Relaxed structures from a DFT study of a Ga vacancy near the interface of Al2O3 on GaN(0001)

They can include metastable forms and reference structures, such as a clean host or a free molecule. Learned potentials proposed many of the starting structures, and made any amorphous part.

A periodic cell (Al104Ga149H8N150O158, net moment 3 μB), relaxed in HSE06:
569
Lattice="11.037 11.47 0 -11.92 11.47 0 -0.3313 -0.3754 23.6772" pbc="T T T"
N -3.617 5.499 0.043
N 0.799 10.083 0.043
N -4.054 16.962 0.029
N 0.351 21.558 0.039
N 2.516 4.002 0.055
N -0.525 4.785 0.126
N 6.96 8.561 0.141
N -3.175 13.924 0.113
N 8.299 13.928 0.117
N 2.084 15.474 0.079
N -0.964 16.254 0.125
N 0.333 1.688 0.196
N 4.752 6.259 0.166
N -4.514 8.555 0.154
N -7.574 9.366 0.187
N 3.909 9.355 0.193
N -5.378 11.64 0.235
N 6.098 11.645 0.239
N -0.102 13.155 0.198
N 4.305 17.738 0.172
N 1.698 7.057 0.26
N -1.427 7.831 0.293
N -2.319 10.887 0.282
N 9.153 10.89 0.281
N 1.241 18.534 0.257
N -1.879 19.302 0.293
Ga -8.934 10.628 0.742
Ga -6.758 12.951 0.668
Ga 4.717 12.955 0.676
Ga -9.765 13.668 0.697
Ga 1.72 13.662 0.705
Ga -4.563 15.205 0.662
Ga 6.912 15.211 0.675
Ga -7.611 15.936 0.696
Ga -5.372 18.217 0.732
Ga -1.004 3.011 0.774
Ga 1.227 5.247 0.796
Ga -1.901 6.005 0.803
Ga -4.923 6.752 0.772
Ga 0.356 8.348 0.842
Ga -5.809 9.826 0.827
Ga 5.664 9.829 0.828
Ga 2.553 10.618 0.753
Ga -0.506 11.332 0.802
Ga -1.44 14.476 0.771
Ga 3.869 15.941 0.752
Ga 0.785 16.713 0.801
Ga -2.344 17.472 0.8
Ga 3.038 19.046 0.82
Ga -0.102 19.828 0.834
Ga -0.957 22.808 0.797
Ga 3.5 7.556 0.881
Ga -2.788 9.082 0.884
Ga 8.679 9.085 0.882
Ga -3.615 12.197 0.85
Ga 7.858 12.203 0.853
N -7.673 15.722 2.62
N 2.102 2.196 2.671
N -0.98 2.977 2.725
N 1.216 5.267 2.742
N -4.951 6.79 2.732
N -8.939 10.626 2.708
N 2.543 10.639 2.715
N -0.522 11.374 2.743
N -6.73 12.903 2.663
N 4.743 12.923 2.667
N 1.672 13.68 2.675
N -1.413 14.443 2.723
N -4.514 15.193 2.671
N 6.953 15.204 2.676
N 3.865 15.967 2.714
N 0.79 16.738 2.744
N -5.173 18.325 2.657
N -0.967 22.846 2.74
N -1.872 6.019 2.754
N 3.384 7.625 2.763
N 0.346 8.329 2.776
N -2.758 9.092 2.807
N 8.726 9.102 2.808
N -5.832 9.853 2.763
N 5.647 9.874 2.766
N -3.628 12.16 2.778
N 7.847 12.169 2.781
N -2.298 17.483 2.753
N 2.993 19.038 2.757
N -0.09 19.804 2.77
Ga -8.489 12.41 3.339
Ga 2.991 12.413 3.345
Ga -6.241 14.664 3.347
Ga 5.198 14.693 3.334
Ga 0.344 1.697 3.359
Ga 2.5 3.981 3.373
Ga -0.543 4.757 3.387
Ga -3.641 5.503 3.361
Ga 1.702 7.043 3.398
Ga -1.42 7.805 3.39
Ga -4.522 8.568 3.405
Ga 6.946 8.616 3.421
Ga 3.872 9.342 3.378
Ga -7.611 9.36 3.372
Ga 0.804 10.107 3.4
Ga -2.293 10.881 3.398
Ga 9.18 10.894 3.399
Ga -5.406 11.647 3.367
Ga 6.063 11.668 3.369
Ga -0.082 13.165 3.359
Ga -3.181 13.947 3.371
Ga 8.282 13.961 3.372
Ga 2.109 15.451 3.362
Ga -0.968 16.217 3.388
Ga -4.058 16.937 3.378
Ga 4.32 17.748 3.358
Ga 1.23 18.518 3.394
Ga -1.865 19.277 3.389
Ga 0.353 21.585 3.401
N 0.345 1.695 5.318
N 2.529 3.983 5.32
N -0.538 4.751 5.343
N -3.631 5.519 5.313
N -1.422 7.809 5.342
N -4.514 8.589 5.348
N -7.613 9.359 5.323
N 3.866 9.377 5.334
N 0.784 10.108 5.348
N -2.293 10.882 5.347
N 9.186 10.887 5.347
N -5.4 11.651 5.317
N 6.077 11.659 5.321
N -8.496 12.409 5.301
N 2.982 12.416 5.306
N -0.093 13.165 5.319
N -3.179 13.942 5.327
N 8.298 13.944 5.328
N -6.27 14.69 5.294
N 5.201 14.699 5.295
N 2.099 15.458 5.321
N -0.973 16.219 5.341
N -4.064 16.983 5.317
N 4.317 17.763 5.312
N 1.222 18.515 5.342
N -1.858 19.28 5.34
N 0.342 21.579 5.345
N 1.651 7.044 5.351
N 6.97 8.603 5.353
N 4.757 6.301 5.532
Ga 4.303 4.468 5.913
Ga 3.399 7.605 5.946
Ga -6.733 12.91 5.949
Ga 3.874 15.973 5.927
Ga -5.35 18.284 5.948
Ga -0.087 -0.081 5.994
Ga 2.099 2.197 5.975
Ga -0.971 2.966 5.979
Ga 1.219 5.268 5.995
Ga -1.87 6.026 5.967
Ga -4.949 6.797 5.951
Ga -8.047 7.569 5.952
Ga 0.336 8.325 5.987
Ga -2.735 9.093 5.975
Ga 8.753 9.101 5.977
Ga -5.845 9.869 5.959
Ga 5.629 9.88 5.968
Ga -8.934 10.631 5.973
Ga 2.541 10.642 5.976
Ga -0.528 11.387 5.992
Ga -3.629 12.151 5.962
Ga 7.846 12.157 5.964
Ga 4.744 12.924 5.951
Ga 1.662 13.676 5.976
Ga -1.408 14.433 5.98
Ga -4.51 15.207 5.962
Ga 6.964 15.211 5.952
Ga 0.786 16.733 5.989
Ga -2.298 17.495 5.968
Ga -0.096 19.794 5.987
N 2.095 2.202 7.934
N -0.96 2.954 7.94
N -4.066 3.743 7.902
N 4.311 4.508 7.866
N -1.872 6.023 7.918
N -4.939 6.816 7.895
N 6.55 6.82 7.898
N -8.053 7.576 7.901
N 3.418 7.585 7.908
N 0.343 8.317 7.943
N -2.716 9.094 7.925
N -5.848 9.884 7.905
N 5.632 9.887 7.913
N -8.946 10.632 7.922
N 2.53 10.637 7.927
N -11.993 11.378 7.949
N -0.517 11.378 7.949
N -3.627 12.142 7.914
N 7.852 12.143 7.916
N -6.745 12.922 7.894
N 4.733 12.925 7.898
N 1.654 13.675 7.937
N -1.401 14.425 7.94
N -4.506 15.212 7.905
N 3.871 15.985 7.871
N -2.31 17.493 7.917
N -0.094 19.786 7.94
N -3.153 20.565 7.925
N 1.215 5.262 7.964
N 0.776 16.733 7.96
Ga -2.742 2.457 8.539
Ga 2.567 3.981 8.543
Ga -6.71 6.302 8.489
Ga 4.766 6.306 8.475
Ga -4.502 8.619 8.514
Ga 6.98 8.625 8.518
Ga -7.615 9.366 8.538
Ga 3.861 9.373 8.542
Ga -3.181 13.924 8.54
Ga -6.286 14.705 8.504
Ga 5.192 14.709 8.504
Ga 2.13 15.452 8.544
Ga 0.348 1.672 8.629
Ga -0.576 4.751 8.58
Ga -3.637 5.531 8.557
Ga 1.672 7.061 8.577
Ga -1.415 7.791 8.585
Ga -10.688 10.086 8.612
Ga 0.789 10.087 8.614
Ga -2.284 10.882 8.577
Ga 9.195 10.884 8.578
Ga -5.408 11.674 8.553
Ga 6.07 11.679 8.557
Ga -8.498 12.404 8.582
Ga 2.98 12.407 8.585
Ga -0.092 13.142 8.63
Ga -1.013 16.22 8.579
Ga -4.073 17 8.56
Ga 1.236 18.529 8.575
Ga -1.853 19.261 8.585
N -6.696 6.323 10.412
N 4.784 6.322 10.403
N -4.489 8.672 10.446
N 6.991 8.672 10.447
N -6.289 14.729 10.428
N 5.189 14.73 10.43
N -2.738 2.462 10.474
N 2.6 3.98 10.503
N -3.665 5.537 10.519
N -1.409 7.756 10.539
N -7.626 9.38 10.478
N 3.853 9.381 10.482
N -2.26 10.889 10.524
N 9.22 10.89 10.525
N -5.432 11.722 10.5
N 6.047 11.724 10.504
N -8.522 12.4 10.537
N 2.956 12.401 10.541
N -3.179 13.93 10.475
N 2.159 15.451 10.505
N -4.104 17.006 10.52
N -1.849 19.226 10.538
N 0.345 1.64 10.626
N -0.603 4.748 10.554
N 1.698 7.032 10.561
N -10.675 10.021 10.577
N 0.804 10.021 10.579
N -0.096 13.11 10.627
N -1.044 16.218 10.553
N 1.257 18.502 10.559
Ga -4.088 3.723 11.049
Ga 1.223 5.22 11.005
Ga -4.529 15.192 11.049
Ga 0.782 16.69 11.005
Ga -1.005 2.933 11.143
Ga 4.377 4.561 11.067
Ga -4.965 6.875 11.068
Ga 6.512 6.875 11.065
Ga -7.987 7.591 11.082
Ga 3.492 7.59 11.079
Ga -2.704 9.113 11.09
Ga 8.776 9.113 11.09
Ga -5.847 9.926 11.059
Ga 5.632 9.927 11.06
Ga -1.445 14.403 11.142
Ga 3.936 16.03 11.072
Ga 2.123 2.218 11.202
Ga -8.939 10.617 11.207
Ga 2.539 10.618 11.21
Ga -3.638 12.147 11.166
Ga 7.841 12.149 11.167
Ga -6.772 12.995 11.163
Ga 4.706 12.997 11.166
Ga 1.681 13.689 11.205
Ga -1.945 6.025 11.272
Ga 0.339 8.239 11.253
Ga -11.986 11.273 11.295
Ga -0.508 11.273 11.295
Ga -2.384 17.494 11.272
Ga -0.101 19.709 11.252
H -3.599 12.113 12.706
H 7.884 12.114 12.706
O 1.093 5.033 12.836
O -4.887 7.396 12.831
O 6.592 7.392 12.828
O 0.651 16.506 12.835
O -7.589 7.513 12.882
O 3.892 7.509 12.879
O -2.397 8.967 12.919
O -6.147 10 12.874
O 5.336 9.996 12.876
O -7.121 13.407 12.936
O 4.355 13.412 12.937
O -4.606 14.844 12.871
O 6.872 14.845 12.872
O -7.16 16.245 12.916
O 4.319 16.249 12.921
O -2.838 20.436 12.919
O 1.839 2.463 13.041
O 1.396 13.937 13.044
O -1.086 3.007 13.08
O -2.443 6.14 13.133
O -0.241 10.712 13.093
O -8.92 10.84 13.093
O 2.56 10.84 13.097
O -1.528 14.48 13.079
O -2.882 17.61 13.133
O -0.683 22.181 13.092
O 0.228 7.855 13.163
O -0.213 19.326 13.162
Al -3.33 7.68 13.662
Al -6.32 14.775 13.742
Al 5.157 14.778 13.744
Al -3.771 19.147 13.66
Al 0.508 3.592 13.787
Al -6.177 8.388 13.803
Al 5.303 8.383 13.802
Al 0.065 15.065 13.788
Al -2.759 2.906 13.884
Al 4.033 6.076 13.91
Al 0.836 6.38 13.94
Al -7.312 10.895 13.938
Al 4.17 10.888 13.938
Al -3.2 14.376 13.884
Al 3.591 17.55 13.913
Al 0.395 17.852 13.94
Al -0.903 9.209 14.066
Al -1.345 20.678 14.067
Al -10.347 11.138 14.309
Al 1.132 11.14 14.311
Al -9.082 13.87 14.527
Al 2.394 13.873 14.531
O -3.266 12.804 14.749
O 8.211 12.804 14.749
O -0.291 5.236 14.827
O 2.433 6.201 14.753
O -4.507 8.626 14.849
O 6.973 8.622 14.847
O -0.731 16.708 14.828
O 1.99 17.673 14.755
Al -2.143 5.742 14.914
Al -2.582 17.212 14.914
O -7.221 9.424 14.972
O 4.26 9.419 14.973
O -6.389 11.943 15.009
O 5.085 11.943 15.007
O -7.799 15.053 15
O 3.677 15.055 15.004
O -6.391 6.871 15.055
O 5.089 6.865 15.052
O -1.839 7.629 15.102
O -2.277 19.098 15.103
O 0.418 0.783 15.178
O -2.511 4.026 15.177
O 0.708 9.627 15.235
O -2.032 10.252 15.211
O 9.447 10.252 15.212
O -8.878 12.218 15.22
O 2.595 12.223 15.226
O -0.024 12.255 15.177
O -5.265 14.448 15.221
O 6.212 14.449 15.221
O -2.95 15.495 15.177
O 0.267 21.096 15.234
O 1.353 3.144 15.353
Al -1.774 11.978 15.367
Al 9.703 11.978 15.366
O 0.908 14.618 15.357
Al -4.898 12.644 15.584
Al 6.578 12.644 15.582
O -3.954 5.947 15.664
O -4.392 17.416 15.663
Al -3.509 9.642 15.933
Al 7.969 9.64 15.932
Al -4.975 7.329 16.12
Al 6.504 7.326 16.119
Al -4.019 4.225 16.287
Al -4.458 15.694 16.287
Al 2.425 6.492 16.501
O -4.22 11.094 16.546
O 7.255 11.092 16.544
Al -7.42 12.311 16.497
Al 4.055 12.312 16.497
Al 1.983 17.961 16.504
Al 0.625 1.979 16.635
Al -0.159 5.073 16.63
Al 0.184 13.447 16.637
Al -0.599 16.539 16.63
Al -7.407 9.158 16.66
Al 4.072 9.159 16.661
Al -7.576 15.425 16.728
Al 3.902 15.425 16.732
O -1.152 1.458 16.831
O -8.89 8.217 16.84
O 2.588 8.217 16.838
O -1.592 12.923 16.835
O 0.748 6.508 16.882
Al 0.972 9.087 16.887
O 0.308 17.974 16.889
Al 0.532 20.558 16.887
O -1.749 5.828 16.956
Al -1.865 7.611 17.022
O -2.188 17.296 16.958
Al -2.304 19.08 17.021
O -3.511 8.281 17.079
O 7.97 8.28 17.078
O -5.77 12.903 17.199
O 5.707 12.904 17.197
O 5.328 8.053 17.347
O -8.105 13.833 17.29
O 3.374 13.834 17.295
O 3.227 5.212 17.41
O -6.152 8.055 17.35
O -0.715 8.9 17.437
O -6 15.985 17.369
O 5.478 15.985 17.373
O 2.788 16.684 17.412
O -1.155 20.369 17.437
O 0.005 3.565 17.505
O -7.501 10.752 17.459
O 3.976 10.753 17.458
O -0.445 15.032 17.509
O -2.974 3.823 17.769
O -3.413 15.291 17.769
Al -1.929 2.456 18.023
Al -2.361 13.928 18.026
Al -4.771 11.83 18.068
Al 6.702 11.828 18.064
O -10.419 12.867 18.123
O 1.058 12.867 18.126
O -9.932 9.85 18.472
O 1.547 9.85 18.472
Al -2.419 5.359 18.696
O -3.424 12.649 18.749
O 8.05 12.647 18.746
Al -2.857 16.827 18.695
O -1.787 7.217 18.997
Al -8.621 13.791 18.978
Al 2.861 13.793 18.983
O -2.225 18.686 18.999
Al -6.411 7.682 19.066
Al 5.066 7.682 19.062
Al -1.205 9.309 19.118
Al -1.647 20.78 19.117
O -5.572 10.794 19.247
O 5.904 10.794 19.245
Al -10.391 11.447 19.204
Al 1.088 11.447 19.207
Al -6.03 16.11 19.196
Al 5.448 16.11 19.201
O -0.634 11.024 19.314
O -1.076 22.495 19.313
Al 0.304 3.471 19.378
O 2.134 3.677 19.36
O -0.774 4.962 19.44
Al 2.925 5.323 19.37
O -6.833 6.015 19.419
O 4.646 6.014 19.415
O -7.739 8.815 19.424
O 3.739 8.813 19.416
O -2.796 10.12 19.368
O 8.683 10.12 19.364
Al 4.085 10.65 19.358
Al -7.39 10.652 19.356
Al -0.132 14.939 19.383
O 1.693 15.149 19.356
O -1.213 16.43 19.45
Al 2.485 16.792 19.377
O -0.927 2.202 19.494
O 1.668 6.643 19.454
O -1.364 13.671 19.501
O 1.228 18.115 19.46
O -8.532 12.069 19.596
O 2.948 12.07 19.6
O -3.945 5.203 19.707
Al 1.936 8.447 19.651
Al -2.061 11.973 19.681
Al 9.414 11.975 19.68
O -7.112 14.745 19.672
O 4.365 14.748 19.68
O -4.385 16.672 19.703
Al 1.494 19.918 19.652
Al -0.204 6.666 19.814
Al -0.644 18.136 19.816
O -4.99 8.103 19.945
O 6.489 8.104 19.939
Al -4.367 9.691 19.873
Al 7.111 9.692 19.867
O 0.108 8.498 20.08
O -0.334 19.972 20.082
O -10.341 11.186 21.136
O 1.138 11.185 21.139
O 0.526 3.625 21.302
O 3.045 5.136 21.297
O -7.506 10.622 21.322
O 3.97 10.615 21.323
O -5.179 13.572 21.338
O 0.095 15.097 21.311
O 2.605 16.606 21.304
O -2.601 12.099 21.413
O 8.873 12.103 21.412
O 6.289 13.571 21.354
O 2.035 8.648 21.469
O -9.444 8.652 21.47
O -8.518 13.752 21.54
O 2.96 13.752 21.55
Al -6.677 14.412 21.547
O -6.117 16.247 21.527
O 5.363 16.249 21.537
O -2.519 3.859 21.589
O -0.705 6.313 21.553
O -4.236 9.758 21.641
O 7.24 9.761 21.633
Al 4.796 14.418 21.564
O -2.954 15.327 21.584
Al -4.317 16.598 21.644
O -1.145 17.788 21.557
Al -3.878 5.132 21.654
O -3.46 6.922 21.729
O -6.652 7.644 21.748
O 4.825 7.641 21.741
O -1.448 9.26 21.747
Al -8.76 11.924 21.675
Al 2.72 11.92 21.681
O -3.905 18.391 21.724
O -1.895 20.732 21.747
Al 2.228 3.641 21.842
Al 0.478 9.59 21.774
Al 0.031 21.063 21.767
Al -0.874 4.519 21.921
Al -4.849 8.07 21.893
Al 6.627 8.073 21.884
Al -3.57 13.606 21.902
Al 7.901 13.608 21.908
Al 1.794 15.113 21.864
Al -1.312 15.99 21.918
Al 4.474 5.898 21.975
Al -7.819 9.005 22.008
Al 3.656 8.998 22.021
Al 4.035 17.368 21.987
Al -1.85 7.524 22.146
Al -2.71 10.475 22.14
Al 8.762 10.478 22.139
Al -2.298 18.996 22.144
H -0.025 1.295 22.854
H 1.378 6.715 22.919
H -5.671 11.231 22.894
H 5.802 11.239 22.898
H -0.454 12.757 22.857
H 0.906 18.186 22.916
N -6.653 14.326 23.632
N -8.828 11.983 23.652
N 2.652 11.978 23.656
N 4.816 14.338 23.656
